Relaxed surfaces of MgHf2N4Li2 (R-3m)

Miller indices refer to the conventional cell with roughly a = 3.2 Å, c = 31.5 Å. A slab's termination, or an adsorbate's site, needn't be the most stable one. Unless it was free, the lattice is the bulk crystal's, which may come from another functional.

A (0001) slab (2 Hf, 2 Li, 1 Mg and 4 N atoms), relaxed in r2SCAN:
9
Lattice="3.2109 0 0 -1.6055 2.7807 0 0 0 24.2753" pbc="T T F"
Li 0 0 7.498
N 0 1.854 8.381
Hf 1.605 0.927 9.586
N 0 0 10.792
Mg 0 1.854 12.138
N 1.605 0.927 13.483
Hf 0 0 14.689
N 0 1.854 15.895
Li 1.605 0.927 16.778
